Relaxed structures: In0.125Ga0.875As/In0.5Al0.4375Ga0.0625As on In0.375Al0.625As(110)

Each layer is strained to the substrate's lattice, and an alloy is one quasirandom cell.

Bulk In0.125Ga0.875As, strained in its (110) plane (16 As, 14 Ga and 2 In atoms), relaxed in r2SCAN+rVV10:
32
Lattice="8.235 0 0 0 11.646 0 0 0 7.9885" pbc="T T T"
As 6.175 4.379 0.997
Ga 4.131 5.837 1.015
Ga 8.222 5.839 1.014
As 2.152 10.117 0.999
As 6.084 10.092 1.01
Ga 4.135 11.604 1.018
In 8.22 11.599 1.018
As 2.06 4.462 1.084
As 4.117 1.469 2.996
Ga 2.074 2.941 3.014
Ga 6.164 2.928 3.011
As 4.131 7.288 3.012
As 8.223 7.312 2.996
Ga 2.076 8.704 3.013
Ga 6.161 8.697 3.013
As 0.005 1.554 3.077
As 2.068 4.483 4.914
As 6.16 4.402 4.993
Ga 4.129 5.834 4.978
Ga 8.22 5.842 4.978
As 2.057 10.202 4.991
As 6.178 10.179 4.975
Ga 4.134 11.613 4.975
Ga 8.218 11.626 4.969
As 8.138 1.465 6.903
As 4.211 1.379 6.993
In 2.077 2.909 6.98
Ga 6.159 2.92 6.973
As -0.001 7.29 6.989
As 4.118 7.265 6.975
Ga 2.076 8.701 6.971
Ga 6.16 8.698 6.969

Bulk In0.5Al0.4375Ga0.0625As, strained in its (110) plane (7 Al, 16 As, 1 Ga and 8 In atoms), relaxed in r2SCAN+rVV10:
32
Lattice="8.235 0 0 0 11.646 0 0 0 8.3413" pbc="T T T"
As 2.057 4.362 1.041
As 6.065 10.078 1.04
In 4.155 5.885 1.082
In 8.193 5.883 1.082
As 2.164 10.185 1.15
Al 4.15 11.594 1.072
In 8.199 11.601 1.079
As 6.174 4.243 1.15
As 4.231 1.331 3.13
As 0.001 7.504 3.129
As 8.132 1.446 3.245
In 2.098 2.864 3.165
Al 6.144 2.86 3.16
As 4.12 7.389 3.243
Al 2.092 8.796 3.16
Al 6.145 8.79 3.156
As 6.064 4.359 5.098
As 2.059 10.296 5.098
As 2.164 4.479 5.214
Al 4.154 5.88 5.181
In 8.196 5.883 5.176
As 6.174 10.188 5.208
Al 4.148 11.599 5.185
Al 8.203 11.602 5.185
As 0.002 1.334 7.193
As 4.224 7.273 7.195
As 4.119 1.22 7.299
In 2.098 2.865 7.261
In 6.14 2.867 7.262
As 8.13 7.388 7.3
In 2.093 8.799 7.262
Ga 6.14 8.785 7.262

A superlattice of the two layers (14 Al, 64 As, 30 Ga and 20 In atoms), relaxed in r2SCAN:
128
Lattice="8.235 0 0 0 11.646 0 0 0 32.6597" pbc="T T T"
As 2.055 4.463 1.038
Ga 4.128 5.847 1.014
As 6.074 10.121 0.969
Ga 4.126 11.624 1.027
In 8.215 11.63 0.983
As 6.172 4.432 1.074
Ga 8.216 5.852 1.053
As 2.151 10.183 1.09
As 4.122 1.506 2.99
Ga 2.07 2.966 2.992
Ga 6.164 2.954 3.046
As 4.122 7.316 2.998
As 8.227 7.339 3.014
Ga 6.16 8.722 2.982
As 8.232 1.579 3.055
Ga 2.072 8.729 3.051
As 2.066 4.505 4.899
Ga 8.215 0.004 4.957
As 6.161 4.431 5.019
Ga 4.128 5.86 4.97
Ga 8.219 5.868 4.989
As 2.056 10.234 5.015
As 6.176 10.201 4.955
Ga 4.135 11.639 4.968
As 8.136 1.486 6.899
As 4.214 1.402 6.993
In 2.078 2.929 6.97
Ga 6.159 2.943 6.99
As 0 7.322 6.99
As 4.117 7.296 6.967
Ga 2.076 8.733 6.987
Ga 6.16 8.727 6.96
As 6.176 4.406 8.998
Ga 4.132 5.861 8.99
Ga 8.221 5.862 8.99
As 2.153 10.146 9.003
As 6.086 10.118 8.998
Ga 4.138 11.631 9.014
In 8.221 11.629 9.018
As 2.06 4.487 9.062
As 4.118 1.507 10.989
Ga 2.076 2.979 11.003
Ga 6.165 2.963 11.017
As 4.133 7.301 10.992
As 8.225 7.329 10.969
Ga 2.079 8.721 11.007
Ga 6.162 8.715 11.001
As 0.007 1.593 11.079
As 2.07 4.496 12.926
Ga 8.222 5.863 12.948
As 6.179 10.23 12.945
Ga 4.134 -0.001 12.961
Ga 8.223 0.006 12.964
As 6.166 4.415 13.02
Ga 4.132 5.854 12.967
As 2.061 10.246 12.965
As 8.144 1.426 14.945
As 4.126 7.37 14.898
As 8.232 7.391 14.883
Ga 2.074 8.772 14.949
Ga 6.168 8.77 14.94
As 4.218 1.352 15.018
In 2.081 2.874 14.967
Ga 6.164 2.877 14.971
As 6.174 4.196 17.047
In 8.189 5.872 17.023
As 2.163 10.12 17.022
Al 4.157 11.569 17.041
As 2.06 4.367 17.078
In 4.162 5.876 17.065
As 6.077 10.051 17.057
In 8.205 11.574 17.086
As 4.228 1.292 19.11
Al 6.142 2.834 19.095
As 8.234 7.477 19.09
Al 2.095 8.777 19.09
As 8.133 1.422 19.242
In 2.102 2.834 19.169
As 4.125 7.368 19.233
Al 6.148 8.765 19.16
As 6.062 4.333 21.041
As 2.059 10.264 21.047
In 8.197 5.856 21.143
As 2.168 4.456 21.209
Al 4.154 5.857 21.164
As 6.177 10.164 21.203
Al 4.147 11.568 21.167
Al 8.206 11.576 21.172
As 0.004 1.312 23.171
In 6.141 2.846 23.215
As 4.227 7.242 23.182
In 2.093 8.764 23.219
Ga 6.142 8.755 23.249
As 4.12 1.195 23.275
In 2.1 2.843 23.251
As 8.129 7.352 23.277
As 2.056 4.335 25.374
In 4.152 5.861 25.417
In 8.192 5.858 25.416
As 6.065 10.05 25.362
Al 4.148 11.562 25.385
In 8.199 11.571 25.387
As 6.171 4.215 25.452
As 2.163 10.152 25.452
As 4.232 1.289 27.447
In 2.096 2.823 27.486
Al 6.143 2.825 27.459
As 8.234 7.482 27.468
Al 2.089 8.779 27.474
Al 6.146 8.77 27.477
As 8.127 1.406 27.551
As 4.118 7.377 27.573
As 6.059 4.347 29.376
As 2.055 10.254 29.433
As 2.162 4.469 29.508
Al 4.151 5.86 29.504
In 8.19 5.864 29.523
As 6.174 10.137 29.546
Al 4.148 11.564 29.509
Al 8.198 11.575 29.497
As 8.234 1.38 31.45
As 4.117 1.255 31.584
In 2.097 2.907 31.587
In 6.136 2.913 31.573
As 4.215 7.171 31.584
In 2.092 8.719 31.579
Ga 6.133 8.712 31.601
As 8.132 7.286 31.72
